Relaxed structures from a DFT study of In on Ge's site at the coherent twin boundary on (111) in Ge (Fd-3m)

They can include metastable forms, forms that only their symmetry keeps from distorting, and reference structures, such as a clean host or a free molecule. Many lattices were held, and may come from another functional. Learned potentials proposed many of the starting structures, and made any amorphous part.

A periodic cell with the fault and a point defect at one site (239 Ge and 1 In atoms, charge -1), relaxed in r2SCAN:
240
Lattice="12.0491 -6.9566 0 0 13.9131 0 0 0 32.8123" pbc="T T T"
Ge 0.001 0 0
Ge 4.016 0 0
Ge 2.008 3.477 0
Ge 10.027 -3.47 2.42
Ge 6.041 3.487 2.42
Ge 2.009 10.418 2.42
Ge 6.02 -3.477 2.452
Ge 0.008 0.003 2.46
Ge 4.01 0.004 2.46
Ge 8.03 0.003 2.452
Ge 2.009 3.47 2.461
Ge 10.047 3.48 2.451
Ge 0 6.951 2.452
Ge 4.018 6.951 2.452
Ge 8.038 6.96 2.452
Ge 8.031 -4.632 3.265
Ge 12.019 -4.619 3.255
Ge 6.021 -1.156 3.273
Ge 10.036 -1.159 3.266
Ge 4.05 2.338 3.255
Ge 8.038 2.325 3.265
Ge 2.01 5.792 3.273
Ge 6.033 5.798 3.266
Ge 10.047 5.8 3.272
Ge 0.005 9.27 3.265
Ge 4.015 9.27 3.266
Ge 2.01 12.717 3.255
Ge 11.969 -4.592 5.691
Ge 6.011 -1.151 5.733
Ge 10.021 -1.14 5.725
Ge 8.062 2.327 5.725
Ge 12.043 2.291 5.725
Ge 4.098 2.366 5.691
Ge 2.009 5.78 5.732
Ge 6.046 5.817 5.725
Ge 10.056 5.805 5.732
Ge 4.024 9.247 5.725
Ge 8.005 9.283 5.725
Ge 2.008 12.66 5.691
Ge 10.011 -5.773 6.528
Ge 8.023 -2.312 6.537
Ge 12.015 -2.305 6.528
Ge 6.057 1.184 6.528
Ge 10.043 1.16 6.542
Ge 8.045 4.645 6.537
Ge 4.054 4.653 6.528
Ge 2.009 8.103 6.537
Ge 6.026 8.117 6.542
Ge 0.007 11.556 6.529
Ge 4.012 11.557 6.528
In 2.01 1.16 6.557
Ge 10.051 -5.788 9.015
Ge 8.032 -2.317 9.019
Ge 12.048 -2.331 9.014
Ge 6.017 1.169 9.015
Ge 10.042 1.16 9.023
Ge 4.021 4.627 9.015
Ge 8.036 4.639 9.018
Ge 2.009 8.114 9.019
Ge 6.026 8.116 9.023
Ge 0.013 11.598 9.015
Ge 4.006 11.599 9.015
Ge 2.009 1.16 9.135
Ge 8.037 -4.638 9.841
Ge 6.019 -1.156 9.832
Ge 10.044 -1.163 9.84
Ge 8.029 2.318 9.841
Ge 2.009 5.791 9.832
Ge 6.023 5.793 9.841
Ge 10.047 5.8 9.832
Ge 0.002 9.279 9.841
Ge 4.015 9.28 9.84
Ge 2.008 -1.16 9.886
Ge -0.001 2.319 9.886
Ge 4.018 2.32 9.886
Ge 8.033 -4.634 12.299
Ge 12.031 -4.626 12.328
Ge 6.022 -1.156 12.292
Ge 10.039 -1.16 12.299
Ge 4.037 2.331 12.329
Ge 8.035 2.323 12.299
Ge 2.01 5.793 12.291
Ge 6.029 5.797 12.299
Ge 10.046 5.8 12.291
Ge 0.004 9.274 12.299
Ge 4.015 9.274 12.299
Ge 2.01 12.732 12.328
Ge 6.022 -3.476 13.114
Ge 10.029 -3.471 13.14
Ge 0.001 0.001 13.123
Ge 4.016 0.001 13.123
Ge 8.031 0.002 13.114
Ge 2.009 3.478 13.123
Ge 6.038 3.486 13.141
Ge 10.044 3.48 13.114
Ge 0.001 6.954 13.113
Ge 4.017 6.954 13.114
Ge 8.036 6.958 13.114
Ge 2.009 10.421 13.14
Ge 6.024 -3.477 15.574
Ge 10.033 -3.473 15.592
Ge -0.001 -0.001 15.579
Ge 4.019 -0.001 15.579
Ge 8.032 0.001 15.574
Ge 2.009 3.481 15.58
Ge 6.035 3.484 15.592
Ge 10.043 3.48 15.574
Ge 0.001 6.955 15.574
Ge 4.017 6.955 15.574
Ge 8.035 6.958 15.574
Ge 2.009 10.425 15.592
Ge 10.04 -5.796 16.399
Ge 4.017 -2.32 16.399
Ge 8.026 -2.315 16.404
Ge 2.009 1.159 16.395
Ge 6.026 1.16 16.399
Ge 10.041 1.16 16.393
Ge -0.001 4.638 16.399
Ge 4.018 4.638 16.399
Ge 8.041 4.642 16.404
Ge 2.008 8.108 16.404
Ge 6.025 8.116 16.393
Ge 0.001 11.593 16.399
Ge 10.04 -5.797 18.856
Ge 4.017 -2.32 18.856
Ge 8.029 -2.316 18.859
Ge 2.009 1.16 18.853
Ge 6.026 1.159 18.856
Ge 10.041 1.16 18.852
Ge 0 4.639 18.856
Ge 4.017 4.639 18.856
Ge 8.038 4.64 18.859
Ge 2.009 8.111 18.859
Ge 6.025 8.116 18.852
Ge 0 11.593 18.856
Ge 8.031 -4.637 19.673
Ge 2.008 -1.16 19.672
Ge 6.022 -1.158 19.679
Ge 10.039 -1.159 19.673
Ge -0.001 2.319 19.672
Ge 4.016 2.319 19.672
Ge 8.034 2.319 19.673
Ge 2.008 5.794 19.679
Ge 6.026 5.798 19.673
Ge 10.043 5.798 19.679
Ge 0 9.274 19.673
Ge 4.016 9.274 19.673
Ge 8.032 -4.638 22.128
Ge 2.008 -1.16 22.127
Ge 6.023 -1.158 22.132
Ge 10.04 -1.159 22.128
Ge 0 2.319 22.127
Ge 4.017 2.319 22.127
Ge 8.034 2.319 22.128
Ge 2.009 5.796 22.132
Ge 6.025 5.798 22.128
Ge 10.042 5.798 22.132
Ge 0 9.275 22.128
Ge 4.016 9.275 22.128
Ge 6.023 -3.479 22.951
Ge 10.04 -3.479 22.951
Ge 0.001 0.001 22.95
Ge 4.014 0.001 22.951
Ge 8.032 0 22.952
Ge 12.048 -0.001 22.951
Ge 2.007 3.476 22.951
Ge 6.024 3.478 22.95
Ge 10.041 3.478 22.952
Ge 4.016 6.956 22.952
Ge 8.032 6.957 22.952
Ge 2.007 10.434 22.951
Ge 10.039 -3.479 25.429
Ge 0 0 25.427
Ge 4.013 0.001 25.428
Ge 8.031 0 25.429
Ge 12.047 -0.001 25.428
Ge 2.007 3.476 25.428
Ge 6.023 3.478 25.429
Ge 10.039 3.477 25.429
Ge 4.015 6.956 25.429
Ge 8.031 6.956 25.429
Ge 2.006 10.434 25.43
Ge 6.023 10.434 25.429
Ge 6.022 -1.158 26.247
Ge 2.007 5.795 26.247
Ge 10.042 5.798 26.247
Ge 8.032 -4.638 26.253
Ge 2.007 -1.159 26.253
Ge 10.04 -1.159 26.253
Ge -0.001 2.319 26.252
Ge 4.015 2.319 26.253
Ge 8.032 2.319 26.253
Ge 6.024 5.797 26.253
Ge -0.001 9.275 26.253
Ge 4.016 9.275 26.253
Ge 2.007 -1.16 28.708
Ge 6.02 -1.158 28.7
Ge 10.039 -1.16 28.708
Ge -0.001 2.318 28.708
Ge 4.014 2.318 28.708
Ge 8.032 2.318 28.708
Ge 12.048 2.318 28.708
Ge 2.007 5.792 28.7
Ge 6.024 5.796 28.708
Ge 10.043 5.798 28.7
Ge 4.015 9.274 28.708
Ge 8.031 9.275 28.708
Ge 10.041 -5.798 29.525
Ge 4.016 -2.318 29.525
Ge 8.026 -2.316 29.518
Ge 2.007 1.159 29.53
Ge 6.023 1.158 29.526
Ge 10.04 1.159 29.528
Ge 0 4.637 29.525
Ge 4.015 4.637 29.526
Ge 8.038 4.641 29.518
Ge 2.008 8.109 29.518
Ge 6.024 8.116 29.528
Ge -0.001 11.595 29.525
Ge 10.043 -5.797 31.983
Ge 4.014 -2.318 31.983
Ge 8.022 -2.314 31.973
Ge 2.008 1.159 31.989
Ge 6.023 1.16 31.983
Ge 10.041 1.159 31.987
Ge 0 4.635 31.983
Ge 4.016 4.635 31.983
Ge 8.043 4.643 31.972
Ge 2.008 8.104 31.972
Ge 6.024 8.115 31.987
Ge 0.002 11.595 31.983
Ge 6.021 -3.477 32.804
Ge 10.028 -3.471 32.783
Ge 8.03 0.002 32.804
Ge 6.038 3.486 32.783
Ge 10.045 3.48 32.804
Ge 0 6.952 32.804
Ge 4.017 6.953 32.804
Ge 8.036 6.959 32.804
Ge 2.009 10.419 32.783

A periodic cell with the fault and a point defect at one site (239 Ge and 1 In atoms, charge -1), relaxed in r2SCAN:
240
Lattice="12.0491 -6.9566 0 0 13.9131 0 0 0 32.8123" pbc="T T T"
Ge 4.015 0 2.412
Ge 2.007 3.477 2.412
Ge 6.023 3.478 2.413
Ge 6.022 -3.471 2.453
Ge 10.047 -3.481 2.453
Ge -0.001 0 2.456
Ge 8.031 0 2.456
Ge 10.032 3.476 2.453
Ge 0.005 6.951 2.453
Ge 4.015 6.956 2.456
Ge 8.026 6.951 2.453
Ge 2.008 10.441 2.454
Ge 4.016 2.319 3.163
Ge 8.032 -4.637 3.263
Ge 2.013 -1.152 3.274
Ge 6.019 -1.151 3.275
Ge 10.042 -1.16 3.272
Ge 0.009 2.319 3.274
Ge 8.023 2.319 3.274
Ge 2.012 5.789 3.274
Ge 6.02 5.789 3.275
Ge 10.039 5.796 3.272
Ge -0.001 9.275 3.263
Ge 4.016 9.277 3.272
Ge 12.017 -4.662 5.738
Ge 6.055 -1.174 5.738
Ge 10.05 -1.167 5.732
In 4.014 2.318 5.724
Ge 8.06 2.295 5.738
Ge 12.046 2.317 5.72
Ge 2.01 5.832 5.738
Ge 6.017 5.834 5.738
Ge 10.026 5.789 5.733
Ge 4.014 9.288 5.732
Ge 8.03 9.275 5.72
Ge 1.97 12.738 5.738
Ge 4.014 -2.302 6.541
Ge 8.049 -2.34 6.539
Ge 10.068 1.154 6.54
Ge 0.013 4.628 6.541
Ge 8.015 4.629 6.541
Ge 12.028 4.614 6.539
Ge 1.997 8.142 6.539
Ge 6.033 8.144 6.539
Ge 10.01 8.111 6.539
Ge 1.922 1.11 6.579
Ge 6.108 1.111 6.579
Ge 4.015 4.735 6.58
Ge 4.014 -2.312 9.024
Ge 8.033 -2.322 9.022
Ge 1.977 1.142 9.036
Ge 6.052 1.143 9.035
Ge 10.043 1.159 9.022
Ge 0.004 4.634 9.024
Ge 8.025 4.635 9.024
Ge 12.044 4.634 9.022
Ge 4.015 4.671 9.035
Ge 2.005 8.119 9.022
Ge 6.024 8.12 9.022
Ge 10.034 8.115 9.022
Ge 10.042 -1.163 9.842
Ge 4.013 2.318 9.807
Ge 12.046 2.318 9.848
Ge 10.034 5.794 9.843
Ge 4.013 9.28 9.842
Ge 8.03 9.275 9.848
Ge 12.039 -4.639 9.86
Ge 6.026 -1.166 9.859
Ge 8.037 2.318 9.86
Ge 2.002 5.803 9.86
Ge 6.025 5.804 9.859
Ge 2.001 12.746 9.86
Ge 8.032 -4.638 12.304
Ge 12.041 -4.634 12.31
Ge 6.024 -1.167 12.31
Ge 10.039 -1.159 12.3
Ge 4.015 2.319 12.27
Ge 8.039 2.323 12.31
Ge 2 5.801 12.31
Ge 6.03 5.801 12.31
Ge 10.04 5.797 12.301
Ge -0.001 9.276 12.304
Ge 4.015 9.275 12.3
Ge 2.007 12.746 12.31
Ge 10.035 -3.476 13.127
Ge 4.014 0.004 13.112
Ge 8.031 -0.001 13.12
Ge 12.043 0.002 13.126
Ge 2.01 3.476 13.112
Ge 6.019 3.476 13.112
Ge 10.043 3.48 13.127
Ge 4.014 6.956 13.12
Ge 8.035 6.958 13.127
Ge 12.047 6.956 13.12
Ge 2.007 10.429 13.127
Ge 6.022 10.429 13.126
Ge 10.038 -3.476 15.582
Ge 0 0 15.578
Ge 4.016 0.002 15.572
Ge 8.033 0 15.578
Ge 12.046 0.002 15.582
Ge 2.01 3.477 15.572
Ge 6.023 3.477 15.572
Ge 10.043 3.48 15.582
Ge 4.016 6.957 15.578
Ge 8.036 6.958 15.583
Ge 2.008 10.432 15.582
Ge 6.024 10.432 15.582
Ge 10.042 -5.796 16.401
Ge 4.015 -2.318 16.394
Ge 8.03 -2.318 16.401
Ge 2.008 1.159 16.395
Ge 6.023 1.159 16.395
Ge 10.038 1.16 16.401
Ge 0 4.637 16.394
Ge 4.015 4.637 16.395
Ge 8.031 4.637 16.395
Ge 2.007 8.114 16.4
Ge 6.024 8.114 16.4
Ge 0.001 11.595 16.401
Ge 10.043 -5.796 18.857
Ge 4.017 -2.317 18.852
Ge 8.033 -2.318 18.857
Ge 2.009 1.16 18.853
Ge 6.025 1.16 18.853
Ge 10.041 1.16 18.857
Ge 0.002 4.638 18.852
Ge 4.017 4.638 18.853
Ge 8.033 4.638 18.852
Ge 2.009 8.115 18.857
Ge 6.025 8.115 18.857
Ge 0.002 11.595 18.857
Ge 8.033 -4.638 19.674
Ge 2.01 -1.159 19.673
Ge 6.023 -1.159 19.673
Ge 10.042 -1.16 19.673
Ge 0.001 2.32 19.673
Ge 4.016 2.319 19.672
Ge 8.032 2.32 19.673
Ge 2.008 5.796 19.673
Ge 6.025 5.796 19.673
Ge 10.04 5.797 19.673
Ge 0 9.275 19.674
Ge 4.016 9.276 19.672
Ge 8.036 -4.637 22.127
Ge 2.012 -1.158 22.127
Ge 6.026 -1.158 22.127
Ge 10.044 -1.159 22.127
Ge 0.004 2.321 22.127
Ge 4.019 2.32 22.127
Ge 8.035 2.321 22.127
Ge 2.011 5.797 22.127
Ge 6.028 5.797 22.127
Ge 10.043 5.798 22.128
Ge 0.003 9.277 22.127
Ge 4.019 9.277 22.127
Ge 6.027 -3.478 22.95
Ge 0.003 0.001 22.947
Ge 8.034 0.001 22.946
Ge 0.002 6.957 22.95
Ge 4.018 6.956 22.946
Ge 10.043 -3.478 22.95
Ge 4.018 0.001 22.951
Ge 2.011 3.479 22.951
Ge 6.026 3.479 22.951
Ge 10.043 3.479 22.951
Ge 8.034 6.957 22.95
Ge 2.01 10.436 22.95
Ge 6.027 -3.478 25.427
Ge 10.043 -3.477 25.428
Ge 0.005 0.002 25.423
Ge 4.019 0.001 25.429
Ge 8.033 0.002 25.422
Ge 2.011 3.479 25.43
Ge 6.027 3.479 25.429
Ge 10.044 3.48 25.428
Ge 0.002 6.958 25.428
Ge 4.019 6.955 25.422
Ge 8.036 6.958 25.428
Ge 2.011 10.435 25.428
Ge 2.011 -1.158 26.25
Ge 6.029 -1.158 26.25
Ge 10.04 -1.156 26.246
Ge 0.003 2.32 26.25
Ge 8.037 2.32 26.25
Ge 2.012 5.799 26.25
Ge 6.028 5.799 26.25
Ge 10.049 5.801 26.246
Ge 4.02 9.272 26.246
Ge 8.036 -4.636 26.252
Ge 4.02 2.32 26.253
Ge 0.004 9.277 26.252
Ge 8.035 -4.637 28.708
Ge 2.01 -1.16 28.705
Ge 6.026 -1.16 28.704
Ge 10.036 -1.155 28.698
Ge 0.001 2.32 28.705
Ge 4.018 2.319 28.709
Ge 8.035 2.32 28.704
Ge 2.009 5.798 28.704
Ge 6.027 5.798 28.704
Ge 10.05 5.802 28.699
Ge 0.002 9.276 28.708
Ge 4.018 9.267 28.698
Ge 10.044 -5.795 29.527
Ge 8.034 -2.318 29.527
Ge 12.043 -2.313 29.509
Ge 2.009 1.159 29.525
Ge 6.029 1.159 29.525
Ge 10.043 1.161 29.527
Ge 4.019 4.641 29.525
Ge 8.044 4.644 29.509
Ge 2.011 8.116 29.527
Ge 6.028 8.116 29.527
Ge 0.004 11.595 29.527
Ge 4.019 11.585 29.509
Ge 10.043 -5.795 31.987
Ge 8.031 -2.318 31.987
Ge 12.037 -2.312 31.961
Ge 2.009 1.16 31.983
Ge 6.023 1.16 31.983
Ge 10.039 1.161 31.987
Ge 4.017 4.637 31.983
Ge 8.045 4.645 31.961
Ge 2.008 8.114 31.987
Ge 6.026 8.114 31.987
Ge 0.002 11.594 31.987
Ge 4.016 11.58 31.961
Ge 6.024 -3.479 32.804
Ge 10.042 -3.475 32.804
Ge 0.003 0.001 32.807
Ge 4.017 -0.024 32.779
Ge 8.032 0.002 32.808
Ge 12.048 -0.001 32.803
Ge 1.989 3.491 32.779
Ge 6.047 3.491 32.779
Ge 10.042 3.481 32.804
Ge 4.018 6.955 32.808
Ge 8.037 6.956 32.804
Ge 2.012 10.434 32.804

A periodic cell with the fault and a point defect at one site (239 Ge and 1 In atoms, charge -1), relaxed in r2SCAN:
240
Lattice="12.0491 -6.9566 0 0 13.9131 0 0 0 32.8123" pbc="T T T"
Ge 4.016 -0.096 2.414
Ge 1.925 3.526 2.414
Ge 6.107 3.526 2.414
Ge 10.015 -3.472 2.452
Ge 0.013 0.007 2.455
Ge 8.02 0.007 2.456
Ge 12.03 0.018 2.452
Ge 10.067 3.485 2.453
Ge 4.016 6.942 2.456
Ge 8.052 6.975 2.452
Ge 2.001 10.409 2.452
Ge 6.031 10.409 2.452
Ge 8.033 -4.637 3.262
Ge 12.02 -4.616 3.251
Ge 6.021 -1.194 3.251
Ge 10.031 -1.154 3.262
In 4.017 2.319 3.258
Ge 8.062 2.34 3.251
Ge 1.976 5.811 3.251
Ge 6.058 5.812 3.251
Ge 10.052 5.803 3.262
Ge 0.001 9.275 3.262
Ge 4.017 9.264 3.262
Ge 2.013 12.718 3.251
Ge 8.033 -4.638 5.72
Ge 2.013 -1.15 5.716
Ge 6.019 -1.151 5.716
Ge 10.039 -1.159 5.721
Ge 0.01 2.318 5.716
Ge 8.022 2.318 5.716
Ge 2.013 5.788 5.716
Ge 6.019 5.788 5.716
Ge 10.042 5.798 5.721
Ge 0 9.275 5.72
Ge 4.016 9.273 5.721
Ge 4.016 2.319 5.818
Ge 10.048 -5.792 6.538
Ge 4.017 -2.318 6.54
Ge 8.026 -2.316 6.538
Ge 10.035 1.164 6.538
Ge 0.001 4.637 6.54
Ge 8.032 4.637 6.54
Ge 2.008 8.108 6.538
Ge 6.026 8.109 6.538
Ge 0.008 11.597 6.538
Ge 2.01 1.16 6.582
Ge 6.024 1.16 6.581
Ge 4.017 4.636 6.581
Ge 10.041 -5.796 9.02
Ge 4.017 -2.317 9.022
Ge 8.033 -2.319 9.02
Ge 1.992 1.15 9.049
Ge 6.043 1.15 9.048
Ge 10.042 1.16 9.02
Ge 0.002 4.637 9.022
Ge 8.032 4.637 9.022
Ge 4.017 4.658 9.048
Ge 2.009 8.116 9.02
Ge 6.026 8.116 9.02
Ge 0.001 11.594 9.02
Ge 8.032 -4.638 9.842
Ge 10.041 -1.16 9.842
Ge 4.016 2.319 9.838
Ge 10.041 5.797 9.842
Ge 0 9.275 9.842
Ge 4.016 9.276 9.842
Ge 12.042 -4.635 9.858
Ge 6.026 -1.167 9.858
Ge 8.04 2.321 9.858
Ge 2.003 5.802 9.858
Ge 6.03 5.802 9.858
Ge 2.007 12.746 9.859
Ge 8.034 -4.637 12.299
Ge 12.045 -4.633 12.31
Ge 6.025 -1.165 12.31
Ge 10.041 -1.158 12.299
Ge 4.017 2.319 12.294
Ge 8.039 2.323 12.31
Ge 2.004 5.8 12.31
Ge 6.031 5.8 12.31
Ge 10.043 5.798 12.299
Ge 0.001 9.276 12.299
Ge 4.017 9.274 12.299
Ge 2.01 12.748 12.31
Ge 10.037 -3.476 13.124
Ge 0.001 0 13.12
Ge 4.017 0.001 13.121
Ge 8.033 0 13.121
Ge 12.045 0.002 13.124
Ge 2.009 3.478 13.121
Ge 6.024 3.478 13.12
Ge 10.045 3.481 13.124
Ge 4.017 6.956 13.121
Ge 8.037 6.959 13.124
Ge 2.009 10.43 13.124
Ge 6.025 10.43 13.124
Ge 10.039 -3.477 15.58
Ge 0.001 0 15.578
Ge 4.017 0.001 15.578
Ge 8.034 0 15.578
Ge 12.047 0.002 15.58
Ge 2.009 3.478 15.578
Ge 6.025 3.478 15.577
Ge 10.044 3.48 15.58
Ge 4.017 6.957 15.578
Ge 8.036 6.958 15.58
Ge 2.009 10.432 15.581
Ge 6.025 10.432 15.58
Ge 10.042 -5.796 16.4
Ge 4.016 -2.32 16.396
Ge 8.031 -2.318 16.4
Ge 2.008 1.159 16.397
Ge 6.025 1.159 16.397
Ge 10.039 1.16 16.4
Ge -0.001 4.638 16.396
Ge 4.016 4.638 16.397
Ge 8.034 4.638 16.396
Ge 2.008 8.114 16.4
Ge 6.025 8.114 16.4
Ge 0.002 11.595 16.4
Ge 10.042 -5.796 18.856
Ge 4.017 -2.319 18.853
Ge 8.032 -2.318 18.856
Ge 2.009 1.16 18.855
Ge 6.025 1.16 18.855
Ge 10.04 1.16 18.856
Ge 0 4.638 18.853
Ge 4.017 4.638 18.855
Ge 8.034 4.638 18.853
Ge 2.009 8.115 18.856
Ge 6.025 8.115 18.856
Ge 0.001 11.595 18.856
Ge 8.032 -4.638 19.673
Ge 2.009 -1.16 19.673
Ge 6.023 -1.16 19.673
Ge 10.041 -1.16 19.673
Ge 0 2.32 19.673
Ge 4.016 2.318 19.673
Ge 8.032 2.32 19.673
Ge 2.007 5.795 19.673
Ge 6.025 5.796 19.673
Ge 10.041 5.797 19.674
Ge 0 9.275 19.673
Ge 4.016 9.275 19.673
Ge 8.034 -4.637 22.127
Ge 2.011 -1.159 22.127
Ge 6.024 -1.159 22.127
Ge 10.042 -1.159 22.128
Ge 0.002 2.321 22.127
Ge 4.017 2.319 22.128
Ge 8.033 2.321 22.127
Ge 2.008 5.796 22.127
Ge 6.026 5.796 22.127
Ge 10.042 5.797 22.128
Ge 0.001 9.276 22.127
Ge 4.017 9.276 22.128
Ge 0.002 0.001 22.945
Ge 8.031 0.001 22.945
Ge 4.016 6.954 22.945
Ge 6.025 -3.478 22.95
Ge 10.041 -3.479 22.951
Ge 4.016 0 22.952
Ge 2.009 3.478 22.952
Ge 6.024 3.478 22.952
Ge 10.041 3.478 22.951
Ge 0 6.957 22.95
Ge 8.032 6.957 22.951
Ge 2.008 10.435 22.951
Ge 6.024 -3.479 25.428
Ge 10.04 -3.478 25.429
Ge 0.004 0.002 25.421
Ge 4.016 0.001 25.43
Ge 8.028 0.002 25.421
Ge 2.008 3.478 25.43
Ge 6.024 3.478 25.43
Ge 10.041 3.478 25.429
Ge -0.001 6.956 25.428
Ge 4.016 6.952 25.421
Ge 8.033 6.956 25.429
Ge 2.008 10.434 25.429
Ge 10.035 -1.156 26.243
Ge 10.048 5.801 26.243
Ge 4.017 9.268 26.242
Ge 8.033 -4.637 26.252
Ge 2.008 -1.159 26.251
Ge 6.025 -1.158 26.251
Ge 0.001 2.319 26.251
Ge 4.017 2.319 26.256
Ge 8.033 2.318 26.251
Ge 2.01 5.798 26.251
Ge 6.024 5.797 26.251
Ge 0 9.276 26.252
Ge 8.032 -4.638 28.708
Ge 2.009 -1.159 28.706
Ge 6.022 -1.159 28.706
Ge 10.029 -1.153 28.694
Ge 0.001 2.32 28.706
Ge 4.016 2.318 28.713
Ge 8.03 2.32 28.706
Ge 2.008 5.795 28.706
Ge 6.024 5.794 28.706
Ge 10.051 5.803 28.694
Ge -0.001 9.275 28.708
Ge 4.016 9.262 28.694
Ge 10.043 -5.795 29.526
Ge 8.029 -2.318 29.526
Ge 12.034 -2.31 29.503
Ge 2.008 1.16 29.535
Ge 6.024 1.16 29.535
Ge 10.038 1.162 29.526
Ge 4.016 4.637 29.535
Ge 8.048 4.646 29.504
Ge 2.007 8.113 29.526
Ge 6.025 8.112 29.526
Ge 0.003 11.595 29.526
Ge 4.016 11.577 29.503
Ge 10.043 -5.794 31.986
Ge 8.028 -2.318 31.986
Ge 12.034 -2.311 31.952
Ge 2.014 1.163 31.995
Ge 6.018 1.163 31.996
Ge 10.038 1.162 31.986
Ge 4.016 4.63 31.996
Ge 8.047 4.646 31.953
Ge 2.007 8.111 31.986
Ge 6.026 8.111 31.986
Ge 0.004 11.595 31.986
Ge 4.016 11.577 31.953
Ge 10.039 -3.473 32.801
Ge 0.004 0.002 32.806
Ge 4.017 -0.038 32.789
Ge 8.03 0.002 32.806
Ge 12.044 -0.001 32.801
Ge 1.975 3.497 32.789
Ge 6.058 3.498 32.789
Ge 10.044 3.484 32.802
Ge 4.017 6.953 32.806
Ge 8.039 6.956 32.801
Ge 2.012 10.43 32.801
Ge 6.021 10.43 32.801
